Relaxed structures from a DFT study of these cases:
- Zn in place of one Ru atom in the top plane of the Ru(10-10) surface
- Zn in place of one Ru atom 0.7 Å below the Ru(10-10) surface
- Zn in place of one Ru atom 3.0 Å below the Ru(10-10) surface
- Zn in place of one Ru atom 4.6 Å below the Ru(10-10) surface

They can include metastable forms, forms that only their symmetry keeps from distorting, and reference structures, such as a clean host or a free molecule. Many lattices were held, and may come from another functional. Learned potentials proposed many of the starting structures, and made any amorphous part.

A slab (59 Ru and 1 Zn atoms), relaxed in rev-vdW-DF2 with the first 18 atoms held:
60
Lattice="8.127 0 0 0 8.5463 0 0 0 23.7" pbc="T T F"
Ru 1.355 1.068 5.5
Ru 4.064 1.068 5.5
Ru 6.772 1.068 5.5
Ru 1.355 5.341 5.5
Ru 4.064 5.341 5.5
Ru 6.772 5.341 5.5
Ru 0 3.205 6.282
Ru 2.709 3.205 6.282
Ru 5.418 3.205 6.282
Ru 0 7.478 6.282
Ru 2.709 7.478 6.282
Ru 5.418 7.478 6.282
Ru 0 1.068 7.846
Ru 2.709 1.068 7.846
Ru 5.418 1.068 7.846
Ru 0 5.341 7.846
Ru 2.709 5.341 7.846
Ru 5.418 5.341 7.846
Ru 1.354 3.205 8.598
Ru 4.063 3.205 8.595
Ru 6.773 3.205 8.594
Ru 1.354 7.478 8.596
Ru 4.061 7.478 8.594
Ru 6.775 7.478 8.594
Ru 1.354 1.061 10.182
Ru 4.063 1.072 10.179
Ru 6.773 1.072 10.179
Ru 1.354 5.348 10.182
Ru 4.062 5.338 10.179
Ru 6.773 5.338 10.179
Ru 0 3.205 10.951
Ru 2.708 3.204 10.951
Ru 5.418 3.205 10.95
Ru 2.717 7.478 10.964
Ru 5.418 7.478 10.952
Ru 8.119 7.478 10.964
Ru 2.717 1.067 12.542
Ru 5.418 1.072 12.541
Ru 8.119 1.067 12.541
Ru 2.716 5.342 12.542
Ru 5.418 5.338 12.54
Ru 8.12 5.342 12.541
Ru 1.354 3.205 13.292
Ru 4.061 3.205 13.307
Ru 6.774 3.205 13.307
Ru 1.354 7.478 13.314
Ru 4.069 7.478 13.269
Ru 6.768 7.478 13.269
Ru 1.355 1.087 14.862
Ru 4.082 1.067 14.856
Ru 6.755 1.066 14.856
Ru 1.355 5.322 14.862
Ru 4.082 5.344 14.856
Ru 6.755 5.343 14.856
Ru 0.005 3.205 15.542
Ru 2.704 3.205 15.542
Ru 5.418 3.205 15.532
Ru 0.049 7.479 15.54
Ru 2.661 7.478 15.539
Zn 5.419 7.478 15.712

A slab (59 Ru and 1 Zn atoms), relaxed in rev-vdW-DF2 with the first 18 atoms held:
60
Lattice="8.127 0 0 0 8.5463 0 0 0 23.7" pbc="T T F"
Ru 1.355 1.068 5.5
Ru 4.064 1.068 5.5
Ru 6.772 1.068 5.5
Ru 1.355 5.341 5.5
Ru 4.064 5.341 5.5
Ru 6.772 5.341 5.5
Ru 0 3.205 6.282
Ru 2.709 3.205 6.282
Ru 5.418 3.205 6.282
Ru 0 7.478 6.282
Ru 2.709 7.478 6.282
Ru 5.418 7.478 6.282
Ru 0 1.068 7.846
Ru 2.709 1.068 7.846
Ru 5.418 1.068 7.846
Ru 0 5.341 7.846
Ru 2.709 5.341 7.846
Ru 5.418 5.341 7.846
Ru 1.354 3.204 8.594
Ru 4.064 3.204 8.6
Ru 6.772 3.204 8.599
Ru 1.354 7.478 8.594
Ru 4.064 7.479 8.599
Ru 6.772 7.479 8.599
Ru 1.355 1.068 10.178
Ru 4.053 1.068 10.199
Ru 6.783 1.069 10.199
Ru 1.354 5.341 10.18
Ru 4.061 5.342 10.185
Ru 6.775 5.342 10.185
Ru 5.418 3.204 10.948
Ru 0.005 7.477 10.95
Ru 5.418 7.479 10.948
Ru 0.005 3.206 10.95
Ru 2.704 3.206 10.95
Ru 2.704 7.477 10.95
Ru 0 1.068 12.527
Ru 2.711 1.068 12.527
Ru 5.418 1.068 12.546
Ru 0.005 5.342 12.541
Ru 2.706 5.342 12.541
Ru 5.419 5.342 12.531
Ru 1.355 3.2 13.336
Ru 4.059 3.214 13.3
Ru 6.778 3.214 13.299
Ru 1.355 7.483 13.336
Ru 4.059 7.469 13.3
Ru 6.778 7.469 13.3
Ru 4.075 1.068 14.856
Ru 6.762 1.068 14.855
Ru 1.355 5.342 14.854
Ru 4.086 5.342 14.868
Ru 6.751 5.342 14.868
Zn 1.355 1.068 15.107
Ru 5.419 3.191 15.549
Ru 2.751 3.257 15.535
Ru 8.085 3.257 15.535
Ru 2.751 7.426 15.535
Ru 8.085 7.426 15.535
Ru 5.418 7.492 15.549

A slab (59 Ru and 1 Zn atoms), relaxed in rev-vdW-DF2 with the first 18 atoms held:
60
Lattice="8.127 0 0 0 8.5463 0 0 0 23.7" pbc="T T F"
Ru 1.355 1.068 5.5
Ru 4.064 1.068 5.5
Ru 6.772 1.068 5.5
Ru 1.355 5.341 5.5
Ru 4.064 5.341 5.5
Ru 6.772 5.341 5.5
Ru 0 3.205 6.282
Ru 2.709 3.205 6.282
Ru 5.418 3.205 6.282
Ru 0 7.478 6.282
Ru 2.709 7.478 6.282
Ru 5.418 7.478 6.282
Ru 0 1.068 7.846
Ru 2.709 1.068 7.846
Ru 5.418 1.068 7.846
Ru 0 5.341 7.846
Ru 2.709 5.341 7.846
Ru 5.418 5.341 7.846
Ru 1.357 3.203 8.592
Ru 4.063 3.207 8.597
Ru 6.77 3.203 8.592
Ru 1.357 7.48 8.592
Ru 4.063 7.476 8.596
Ru 6.77 7.48 8.592
Ru 1.371 1.068 10.169
Ru 4.064 1.068 10.184
Ru 6.757 1.068 10.169
Ru 1.36 5.342 10.175
Ru 4.064 5.342 10.18
Ru 6.768 5.342 10.175
Ru 0 3.234 10.946
Ru 0 7.449 10.946
Ru 2.707 3.211 10.956
Ru 5.42 3.211 10.956
Ru 2.707 7.472 10.957
Ru 5.42 7.472 10.956
Zn 0 1.068 12.503
Ru 2.74 1.068 12.542
Ru 5.387 1.068 12.542
Ru 0 5.341 12.534
Ru 2.709 5.341 12.537
Ru 5.419 5.341 12.537
Ru 1.352 3.228 13.309
Ru 4.064 3.207 13.31
Ru 6.776 3.228 13.309
Ru 1.352 7.455 13.309
Ru 4.064 7.475 13.31
Ru 6.776 7.455 13.309
Ru 1.343 1.069 14.888
Ru 4.064 1.068 14.857
Ru 6.784 1.068 14.888
Ru 1.368 5.342 14.857
Ru 4.064 5.341 14.868
Ru 6.759 5.341 14.857
Ru 0 3.235 15.536
Ru 2.699 3.194 15.549
Ru 5.428 3.193 15.549
Ru 0 7.448 15.536
Ru 2.699 7.489 15.549
Ru 5.427 7.489 15.549

A slab (59 Ru and 1 Zn atoms), relaxed in rev-vdW-DF2 with the first 18 atoms held:
60
Lattice="8.127 0 0 0 8.5463 0 0 0 23.7" pbc="T T F"
Ru 1.355 1.068 5.5
Ru 4.064 1.068 5.5
Ru 6.772 1.068 5.5
Ru 1.355 5.341 5.5
Ru 4.064 5.341 5.5
Ru 6.772 5.341 5.5
Ru 0 3.205 6.282
Ru 2.709 3.205 6.282
Ru 5.418 3.205 6.282
Ru 0 7.478 6.282
Ru 2.709 7.478 6.282
Ru 5.418 7.478 6.282
Ru 0 1.068 7.846
Ru 2.709 1.068 7.846
Ru 5.418 1.068 7.846
Ru 0 5.341 7.846
Ru 2.709 5.341 7.846
Ru 5.418 5.341 7.846
Ru 1.355 3.205 8.588
Ru 4.063 3.205 8.595
Ru 6.772 3.205 8.588
Ru 1.354 7.478 8.571
Ru 4.064 7.478 8.598
Ru 6.773 7.478 8.57
Ru 1.357 1.102 10.18
Ru 4.064 1.074 10.18
Ru 6.771 1.102 10.18
Ru 1.357 5.307 10.18
Ru 4.064 5.336 10.18
Ru 6.771 5.307 10.18
Zn 0.001 7.478 10.938
Ru 2.745 7.478 10.948
Ru 5.383 7.478 10.948
Ru 0 3.205 10.957
Ru 2.714 3.205 10.959
Ru 5.414 3.205 10.959
Ru 0.001 1.095 12.541
Ru 2.707 1.076 12.54
Ru 5.423 1.076 12.539
Ru 0.001 5.315 12.541
Ru 2.707 5.333 12.54
Ru 5.423 5.333 12.54
Ru 1.359 3.205 13.32
Ru 4.064 3.205 13.308
Ru 6.77 3.205 13.32
Ru 1.369 7.478 13.312
Ru 4.065 7.478 13.299
Ru 6.761 7.478 13.312
Ru 1.356 1.07 14.864
Ru 4.065 1.077 14.862
Ru 6.774 1.07 14.864
Ru 1.356 5.339 14.864
Ru 4.065 5.332 14.862
Ru 6.775 5.339 14.864
Ru 0.001 3.205 15.55
Ru 0.001 7.478 15.536
Ru 2.696 7.478 15.519
Ru 5.433 7.478 15.519
Ru 2.71 3.205 15.557
Ru 5.42 3.205 15.556
